Relaxed point defects in YCsSb2Ac2Te2 (R-3m)

Each is one defect in a periodic cell, named by the atoms that it adds and removes. Nearby atoms may have rearranged, and its site needn't be the most stable one. Unless it was free, the lattice is the bulk crystal's, which may come from another functional.

Ac in place of one Te atom (Ac15Cs7Sb14Te13Y7, charge +4, atomic moments summing to 0.3 μB), relaxed in r2SCAN+rVV10:
56
Lattice="-9.3867 -8.1291 0 2.3467 -12.1937 0 0 -2.7097 16.4916" pbc="T T T"
Y -9.316 -8.101 -0.001
Y -2.336 -4.115 0.002
Sb -6.951 -17.557 1.621
Sb -6.926 -9.46 1.618
Sb -2.472 -9.358 1.552
Sb 0.038 -5.615 1.592
Sb -4.679 -13.526 1.722
Sb -4.685 -5.431 1.72
Sb 0.121 -13.511 1.948
Ac -0.137 -10.472 3.208
Ac 0.283 -3.033 3.254
Ac -2.423 -14.95 3.63
Ac -7.05 -6.796 3.64
Ac -6.977 -14.942 3.739
Ac -4.685 -10.788 3.67
Ac -2.364 -6.77 3.705
Ac 0.863 -13.022 5.474
Te -4.651 -16.326 5.621
Te -7.048 -12.118 5.589
Te -2.131 -12.125 5.592
Te 0.028 -8.256 5.58
Te -4.718 -8.1 5.592
Te -2.127 -3.907 5.605
Cs -4.657 -13.54 8.289
Cs -2.367 -9.419 8.311
Cs 0.088 -5.492 8.304
Cs -4.635 -5.406 8.302
Cs -6.993 -17.519 8.364
Cs -6.922 -9.499 8.357
Cs -0.264 -13.72 8.806
Te -4.682 -18.964 10.919
Te -4.653 -10.85 10.948
Te 0.008 -10.809 10.925
Te -2.311 -6.742 10.924
Te 0.033 -2.731 10.925
Te -6.992 -14.88 10.958
Te -2.407 -14.969 11.062
Ac -7.032 -20.33 12.785
Ac -7.013 -12.188 12.826
Ac -2.332 -12.191 12.838
Ac -4.669 -8.108 12.775
Ac 0.022 -8.096 12.798
Ac -4.708 -16.298 12.853
Ac 0.042 -16.286 12.863
Sb -7.019 -17.628 14.842
Sb -2.322 -9.456 14.822
Sb -7.036 -9.435 14.817
Sb -2.286 -17.599 14.91
Sb 0.022 -13.595 14.884
Sb -4.667 -13.542 14.855
Sb 0.019 -5.418 14.924
Y -6.96 -14.94 16.424
Y 0.029 -10.865 16.353
Y -4.727 -10.748 16.393
Y -4.646 -18.941 16.472
Y -2.381 -14.902 16.481

Ac in place of one Sb atom (Ac15Cs7Sb13Te14Y7, charge +4), relaxed in r2SCAN+rVV10:
56
Lattice="-9.3867 -8.1291 0 2.3467 -12.1937 0 0 -2.7097 16.4916" pbc="T T T"
Y -7.012 -12.241 0.004
Y -2.328 -12.093 0.025
Y -4.714 -8.087 0.024
Ac -7.102 -18.419 1.032
Sb -4.659 -13.475 1.699
Sb 0.098 -13.311 1.668
Sb -2.285 -9.422 1.701
Sb -7.112 -9.301 1.678
Sb -4.723 -5.367 1.699
Sb -0.017 -5.3 1.684
Ac -2.336 -14.858 3.699
Ac -7.043 -14.838 3.72
Ac -4.745 -10.784 3.679
Ac -2.269 -6.694 3.717
Ac -0.01 -2.605 3.717
Ac -0.308 -10.819 4.028
Ac -6.741 -6.766 4
Te -7.043 -20.131 5.469
Te -4.689 -16.172 5.584
Te -7.059 -12.131 5.556
Te 0.029 -8.045 5.629
Te -2.347 -4 5.559
Te -2.54 -12.235 5.706
Te -4.504 -8.164 5.699
Cs 0.032 -13.633 8.211
Cs -7.034 -17.581 8.253
Cs -2.336 -17.542 8.267
Cs -4.802 -13.555 8.33
Cs -2.29 -9.522 8.331
Cs -7.041 -9.437 8.258
Cs -0.01 -5.377 8.255
Te -4.737 -18.909 10.924
Te -7.055 -14.938 10.931
Te 0.002 -11.06 10.85
Te -2.373 -6.799 10.903
Te 0.066 -2.709 10.916
Te -2.368 -14.897 10.957
Te -4.681 -10.812 10.969
Ac -0.017 -8.354 12.572
Ac 0.034 -16.262 12.67
Ac -7 -12.237 12.75
Ac -7.017 -20.343 12.802
Ac -4.714 -16.235 12.83
Ac -2.37 -12.221 12.827
Ac -4.763 -8.076 12.753
Sb 0.018 -5.84 14.563
Sb -2.47 -9.402 14.749
Sb -2.234 -17.5 14.787
Sb -4.711 -13.517 14.864
Sb -7.043 -17.735 14.978
Sb 0.12 -13.501 14.966
Sb -7.161 -9.438 15.002
Y 0.024 -3.486 16.054
Y -4.396 -18.694 16.414
Y -0.291 -10.523 16.4
Y -2.356 -6.764 16.477

Ac in place of one Sb atom (Ac15Cs7Sb13Te14Y7, charge +6), relaxed in r2SCAN+rVV10:
56
Lattice="-9.3867 -8.1291 0 2.3467 -12.1937 0 0 -2.7097 16.4916" pbc="T T T"
Y -7.009 -12.235 0.045
Y -2.319 -12.134 0.042
Y -4.758 -8.131 0.048
Y -2.337 -4.071 0.013
Ac -6.995 -17.596 0.552
Sb -4.698 -13.608 1.705
Sb 0.004 -13.514 1.688
Sb -2.301 -9.466 1.7
Sb -7.084 -9.45 1.696
Sb 0.02 -5.452 1.701
Sb -4.743 -5.425 1.7
Ac -4.693 -10.837 3.708
Ac -0.044 -2.67 3.749
Ac -2.364 -14.966 3.771
Ac -2.291 -6.761 3.75
Ac -7.043 -14.636 3.944
Ac -0.227 -10.967 3.928
Ac -6.819 -6.909 3.944
Te -7.051 -20.245 5.537
Te -4.785 -16.308 5.543
Te 0.067 -8.17 5.53
Te -2.341 -4.078 5.597
Te -2.476 -12.276 5.675
Te -7.039 -12.033 5.681
Te -4.554 -8.2 5.675
Cs 0.038 -13.618 8.248
Cs -7.104 -17.596 8.266
Cs -2.369 -17.552 8.252
Cs -4.744 -13.591 8.335
Cs -2.298 -9.536 8.293
Cs -7.005 -9.366 8.297
Cs 0.011 -5.443 8.255
Te -4.778 -18.84 10.901
Te -0.043 -10.974 10.902
Te -2.352 -6.776 10.871
Te 0.146 -2.692 10.886
Te -7.055 -14.928 10.974
Te -2.34 -14.901 10.964
Te -4.7 -10.829 10.959
Ac -0.044 -8.25 12.63
Ac -4.78 -8.038 12.623
Ac -2.223 -4.032 12.613
Ac -7.036 -20.326 12.693
Ac -4.686 -16.196 12.813
Ac -6.995 -12.236 12.797
Ac -2.404 -12.214 12.803
Sb -2.096 -17.454 14.686
Sb -2.603 -9.353 14.694
Sb 0.022 -5.703 14.69
Sb -4.695 -13.544 14.9
Sb -7.043 -17.762 15.042
Sb 0.143 -13.46 15.043
Sb -7.176 -9.401 15.032
Y -4.105 -18.64 16.305
Y -0.559 -10.51 16.311
Y -0.03 -3.353 16.3

Ac in place of one Sb atom (Ac15Cs7Sb13Te14Y7, charge +5, atomic moments summing to 0.3 μB), relaxed in r2SCAN+rVV10:
56
Lattice="-9.3867 -8.1291 0 2.3467 -12.1937 0 0 -2.7097 16.4916" pbc="T T T"
Y -2.32 -12.134 0.049
Y -2.339 -4.07 0.023
Y -7.009 -12.239 0.055
Y -4.758 -8.131 0.056
Ac -7.005 -17.614 0.533
Sb -4.69 -13.592 1.711
Sb 0.011 -13.519 1.694
Sb -7.077 -9.453 1.701
Sb -2.31 -9.47 1.705
Sb -4.738 -5.417 1.704
Sb 0.01 -5.449 1.706
Ac -4.695 -10.836 3.724
Ac -2.355 -14.946 3.773
Ac -2.315 -6.765 3.752
Ac -0.028 -2.682 3.757
Ac -7.04 -14.798 3.9
Ac -0.095 -10.89 3.888
Ac -6.951 -6.828 3.909
Te -7.052 -20.307 5.611
Te -4.715 -16.267 5.621
Te -2.412 -12.238 5.636
Te -7.039 -12.109 5.635
Te -4.621 -8.161 5.636
Te 0.003 -8.134 5.6
Te -2.337 -4.08 5.594
Cs 0.023 -13.614 8.249
Cs -7.098 -17.595 8.26
Cs -2.357 -17.569 8.255
Cs -4.727 -13.573 8.312
Cs -2.32 -9.521 8.283
Cs -7.006 -9.403 8.276
Cs 0.013 -5.433 8.254
Te -4.771 -18.852 10.895
Te -0.044 -10.966 10.893
Te -2.346 -6.775 10.883
Te 0.132 -2.693 10.888
Te -7.051 -14.915 10.965
Te -2.343 -14.903 10.964
Te -4.697 -10.829 10.958
Ac -0.031 -8.251 12.641
Ac -4.779 -8.044 12.641
Ac -2.231 -4.031 12.631
Ac -7.038 -20.324 12.703
Ac -4.693 -16.202 12.816
Ac -6.995 -12.226 12.804
Ac -2.397 -12.214 12.806
Sb -2.109 -17.46 14.69
Sb -2.59 -9.357 14.695
Sb 0.021 -5.696 14.69
Sb -4.694 -13.544 14.89
Sb -7.048 -17.738 15.015
Sb 0.117 -13.481 15.011
Sb -7.146 -9.411 15.004
Y -4.118 -18.637 16.321
Y -0.556 -10.516 16.325
Y -0.024 -3.354 16.309

Ac in place of one Cs atom (Ac15Cs6Sb14Te14Y7, charge +2), relaxed in r2SCAN+rVV10:
56
Lattice="-9.3867 -8.1291 0 2.3467 -12.1937 0 0 -2.7097 16.4916" pbc="T T T"
Y -2.346 -12.196 -0.001
Y 2.339 -12.192 0.003
Y -2.349 -4.068 0.01
Sb -7.042 -17.616 1.702
Sb -4.703 -13.583 1.677
Sb -0.015 -13.549 1.702
Sb -7.057 -9.463 1.676
Sb -2.322 -9.48 1.675
Sb -4.689 -5.438 1.7
Sb 0.009 -5.408 1.711
Ac -7.042 -14.901 3.708
Ac -2.378 -14.916 3.708
Ac -4.693 -10.842 3.659
Ac -0.005 -10.841 3.715
Ac -7.037 -6.779 3.714
Ac -2.325 -6.794 3.705
Ac 0.003 -2.681 3.708
Te -2.349 -4.067 5.54
Te -7.049 -12.191 5.562
Te -2.351 -12.206 5.568
Te -4.685 -8.134 5.566
Te -7.041 -20.165 5.841
Te -4.834 -16.344 5.837
Te 0.144 -8.215 5.838
Ac -7.039 -17.615 8.247
Cs -0.071 -13.672 8.243
Cs -4.623 -13.423 8.242
Cs -6.965 -9.607 8.248
Cs -2.491 -9.486 8.244
Cs -4.55 -5.425 8.245
Cs -0.075 -5.296 8.244
Te -4.834 -18.891 10.64
Te -7.041 -15.063 10.64
Te 0.139 -10.76 10.645
Te -2.347 -14.893 10.922
Te -4.693 -10.838 10.941
Te -2.354 -6.772 10.916
Te 0.009 -2.714 10.917
Ac -7.038 -20.326 12.776
Ac -4.694 -16.265 12.768
Ac 0.002 -16.259 12.822
Ac -7.045 -12.224 12.776
Ac -2.317 -12.179 12.778
Ac -4.714 -8.113 12.778
Ac -0.003 -8.129 12.769
Sb -7.039 -17.613 14.785
Sb -2.37 -17.62 14.809
Sb -4.678 -13.552 14.785
Sb 0.008 -13.518 14.808
Sb -7.049 -9.499 14.775
Sb -2.352 -9.466 14.785
Sb 0.017 -5.443 14.81
Y -4.699 -18.993 16.488
Y -7.034 -14.908 16.484
Y -4.69 -10.838 16.478
Y 0.005 -10.817 16.488

Te in place of one Sb atom (Ac32Cs16Sb31Te33Y16, charge +1), relaxed in r2SCAN+rVV10:
128
Lattice="-18.7735 0 0 -9.3867 -16.2583 0 -9.3867 5.4194 16.4916" pbc="T T T"
Sb -23.469 -13.55 1.667
Sb -18.774 -13.551 1.669
Sb -14.079 -13.55 1.667
Sb -9.387 -13.55 1.666
Sb -21.122 -9.484 1.669
Sb -16.426 -9.484 1.668
Sb -11.725 -9.475 1.667
Sb -7.049 -9.477 1.668
Sb -18.774 -5.418 1.667
Sb -14.068 -5.416 1.667
Te -9.388 -5.42 1.668
Sb -4.705 -5.417 1.668
Sb -16.428 -1.355 1.665
Sb -11.732 -1.368 1.667
Sb -7.045 -1.369 1.667
Sb -2.347 -1.355 1.666
Ac -25.818 -14.907 3.683
Ac -21.126 -14.897 3.678
Ac -16.423 -14.896 3.677
Ac -11.732 -14.906 3.683
Ac -9.388 -10.852 3.683
Ac -23.463 -10.848 3.678
Ac -18.775 -10.839 3.678
Ac -14.086 -10.848 3.677
Ac -21.111 -6.775 3.677
Ac -16.437 -6.775 3.677
Ac -11.788 -6.806 3.712
Ac -6.988 -6.805 3.711
Ac -18.774 -2.706 3.683
Ac -14.092 -2.705 3.683
Ac -4.684 -2.704 3.682
Ac -9.388 -2.65 3.712
Te -25.813 -12.193 5.581
Te -21.123 -12.196 5.578
Te -16.428 -12.194 5.578
Te -11.739 -12.191 5.582
Te -23.459 -8.135 5.59
Te -18.774 -8.128 5.579
Te -14.091 -8.135 5.59
Te -9.387 -8.112 5.561
Te -21.122 -4.068 5.581
Te -16.427 -4.069 5.581
Te -11.718 -4.075 5.561
Te -7.056 -4.074 5.561
Te -18.776 0.001 5.583
Te -14.078 0 5.581
Te -9.388 0.01 5.59
Te -4.699 0.002 5.582
Cs -30.497 -9.485 8.247
Cs -25.823 -9.486 8.247
Cs -21.118 -9.485 8.249
Cs -16.429 -9.486 8.249
Cs -23.47 -5.411 8.248
Cs -18.773 -5.418 8.246
Cs -14.076 -5.411 8.247
Cs -25.807 -1.363 8.248
Cs -21.117 -1.354 8.247
Cs -16.43 -1.354 8.247
Cs -11.739 -1.364 8.247
Cs -23.465 2.708 8.245
Cs -18.774 2.706 8.247
Cs -14.082 2.708 8.246
Cs -9.385 2.712 8.249
Cs -28.161 -5.42 8.251
Te -32.851 -10.843 10.914
Te -28.158 -10.84 10.914
Te -23.467 -10.842 10.914
Te -18.772 -10.839 10.906
Te -30.505 -6.775 10.914
Te -25.811 -6.775 10.914
Te -21.117 -6.772 10.915
Te -16.425 -6.772 10.914
Te -28.158 -2.712 10.914
Te -23.464 -2.71 10.915
Te -18.771 -2.712 10.914
Te -14.079 -2.71 10.914
Te -25.809 1.355 10.915
Te -21.12 1.356 10.914
Te -16.423 1.355 10.914
Te -11.734 1.354 10.914
Ac -32.851 -8.129 12.81
Ac -28.159 -8.127 12.814
Ac -23.466 -8.129 12.811
Ac -18.771 -8.137 12.802
Ac -30.503 -4.066 12.813
Ac -25.814 -4.067 12.814
Ac -21.125 -4.065 12.804
Ac -16.419 -4.066 12.803
Ac -28.158 -0.002 12.811
Ac -23.469 -0.005 12.804
Ac -18.772 0 12.803
Ac -14.075 -0.005 12.803
Ac -25.82 4.069 12.803
Ac -21.117 4.07 12.803
Ac -16.428 4.07 12.804
Ac -11.724 4.069 12.802
Sb -35.2 -9.485 14.818
Sb -30.507 -9.488 14.824
Sb -25.812 -9.488 14.824
Sb -21.118 -9.485 14.818
Sb -32.856 -5.419 14.824
Sb -28.159 -5.42 14.824
Sb -23.463 -5.419 14.824
Sb -18.772 -5.431 14.813
Sb -30.509 -1.353 14.824
Sb -25.81 -1.353 14.824
Sb -21.107 -1.348 14.84
Sb -16.439 -1.348 14.842
Sb -28.159 2.71 14.818
Sb -23.476 2.715 14.813
Sb -18.774 2.694 14.841
Sb -14.07 2.715 14.812
Y -16.364 1.389 16.45
Y -32.861 -10.834 16.487
Y -28.161 -10.835 16.489
Y -23.46 -10.834 16.487
Y -18.773 -10.839 16.485
Y -35.199 -6.784 16.487
Y -30.506 -6.774 16.488
Y -25.815 -6.774 16.488
Y -21.121 -6.783 16.487
Y -18.774 -2.78 16.451
Y -32.849 -2.713 16.489
Y -28.16 -2.711 16.488
Y -23.47 -2.712 16.489
Y -30.498 1.358 16.487
Y -25.822 1.358 16.487
Y -21.182 1.39 16.45

Sb in place of one Te atom (Ac32Cs16Sb33Te31Y16, charge -1), relaxed in r2SCAN+rVV10:
128
Lattice="-18.7735 0 0 -9.3867 -16.2583 0 -9.3867 5.4194 16.4916" pbc="T T T"
Y -25.819 -12.203 0.011
Y -21.13 -12.2 0.004
Y -16.419 -12.199 0.004
Y -11.728 -12.203 0.011
Y -18.775 -8.12 0.004
Y -14.079 -8.129 0.003
Y -9.387 -8.132 0
Y -4.695 -8.129 0.004
Y -21.116 -4.056 0.011
Y -16.432 -4.056 0.011
Y -11.735 -4.064 0
Y -7.039 -4.064 -0.001
Y -18.774 0 0.023
Y -14.091 -0.001 0.01
Y -9.387 -0.002 0.003
Y -4.683 -0.001 0.011
Sb -23.476 -13.555 1.67
Sb -14.073 -13.553 1.67
Sb -18.775 -13.547 1.665
Sb -9.387 -13.539 1.661
Sb -21.12 -9.486 1.665
Sb -16.43 -9.484 1.665
Sb -11.732 -9.483 1.667
Sb -7.044 -9.484 1.668
Sb -18.774 -5.41 1.671
Sb -14.079 -5.418 1.667
Sb -9.388 -5.42 1.669
Sb -4.697 -5.418 1.668
Sb -16.419 -1.36 1.662
Sb -11.735 -1.358 1.667
Sb -7.041 -1.358 1.668
Sb -2.356 -1.361 1.662
Ac -25.866 -14.933 3.75
Ac -21.127 -14.904 3.671
Ac -16.423 -14.902 3.671
Ac -11.686 -14.934 3.746
Ac -9.389 -10.851 3.682
Ac -23.471 -10.846 3.671
Ac -18.775 -10.839 3.673
Ac -14.081 -10.844 3.67
Ac -21.118 -6.771 3.671
Ac -16.431 -6.771 3.671
Ac -11.739 -6.777 3.678
Ac -7.038 -6.777 3.678
Ac -18.777 -2.653 3.749
Ac -14.09 -2.706 3.681
Ac -9.388 -2.706 3.678
Ac -4.686 -2.704 3.683
Te -25.801 -12.156 5.584
Te -21.121 -12.194 5.577
Te -16.431 -12.192 5.577
Te -11.752 -12.157 5.579
Te -23.467 -8.132 5.576
Te -18.774 -8.13 5.577
Te -14.082 -8.129 5.578
Te -9.389 -8.125 5.578
Te -21.149 -4.098 5.583
Te -16.401 -4.094 5.582
Te -11.731 -4.067 5.579
Te -7.046 -4.067 5.579
Sb -18.776 0 5.586
Te -14.042 -0.009 5.581
Te -9.389 0.001 5.577
Te -4.736 -0.005 5.581
Cs -25.818 -9.481 8.248
Cs -21.123 -9.483 8.242
Cs -16.424 -9.482 8.242
Cs -11.73 -9.479 8.247
Cs -23.474 -5.42 8.248
Cs -18.774 -5.399 8.24
Cs -14.074 -5.419 8.248
Cs -9.387 -5.42 8.244
Cs -25.815 -1.36 8.248
Cs -21.119 -1.351 8.226
Cs -16.427 -1.353 8.226
Cs -11.731 -1.361 8.249
Cs -23.45 2.7 8.24
Cs -18.777 2.704 8.226
Cs -14.098 2.699 8.24
Cs -9.387 2.706 8.242
Te -32.853 -10.84 10.909
Te -28.158 -10.84 10.912
Te -23.464 -10.841 10.907
Te -18.771 -10.84 10.911
Te -30.506 -6.775 10.915
Te -25.812 -6.776 10.914
Te -21.117 -6.775 10.908
Te -16.425 -6.775 10.908
Te -28.16 -2.709 10.914
Te -23.464 -2.711 10.912
Te -18.772 -2.71 10.909
Te -14.08 -2.709 10.912
Te -25.812 1.356 10.908
Te -21.119 1.355 10.91
Te -16.426 1.355 10.909
Te -11.732 1.354 10.908
Ac -32.855 -8.131 12.819
Ac -28.16 -8.131 12.821
Ac -23.463 -8.131 12.818
Ac -18.772 -8.129 12.818
Ac -30.508 -4.064 12.82
Ac -25.812 -4.064 12.82
Ac -21.117 -4.065 12.814
Ac -16.428 -4.064 12.813
Ac -28.159 0.003 12.818
Ac -23.465 0.001 12.813
Ac -18.772 -0.001 12.804
Ac -14.08 0.002 12.813
Ac -25.812 4.064 12.818
Ac -21.12 4.063 12.813
Ac -16.424 4.062 12.813
Ac -11.733 4.064 12.818
Sb -35.202 -9.486 14.82
Sb -30.507 -9.489 14.822
Sb -25.813 -9.488 14.823
Sb -21.117 -9.486 14.82
Sb -32.856 -5.419 14.823
Sb -28.159 -5.42 14.825
Sb -23.464 -5.419 14.822
Sb -18.772 -5.417 14.816
Sb -30.509 -1.353 14.823
Sb -25.811 -1.353 14.822
Sb -21.118 -1.355 14.821
Sb -16.427 -1.355 14.822
Sb -28.16 2.712 14.821
Sb -23.463 2.707 14.815
Sb -18.773 2.708 14.82
Sb -14.083 2.707 14.816
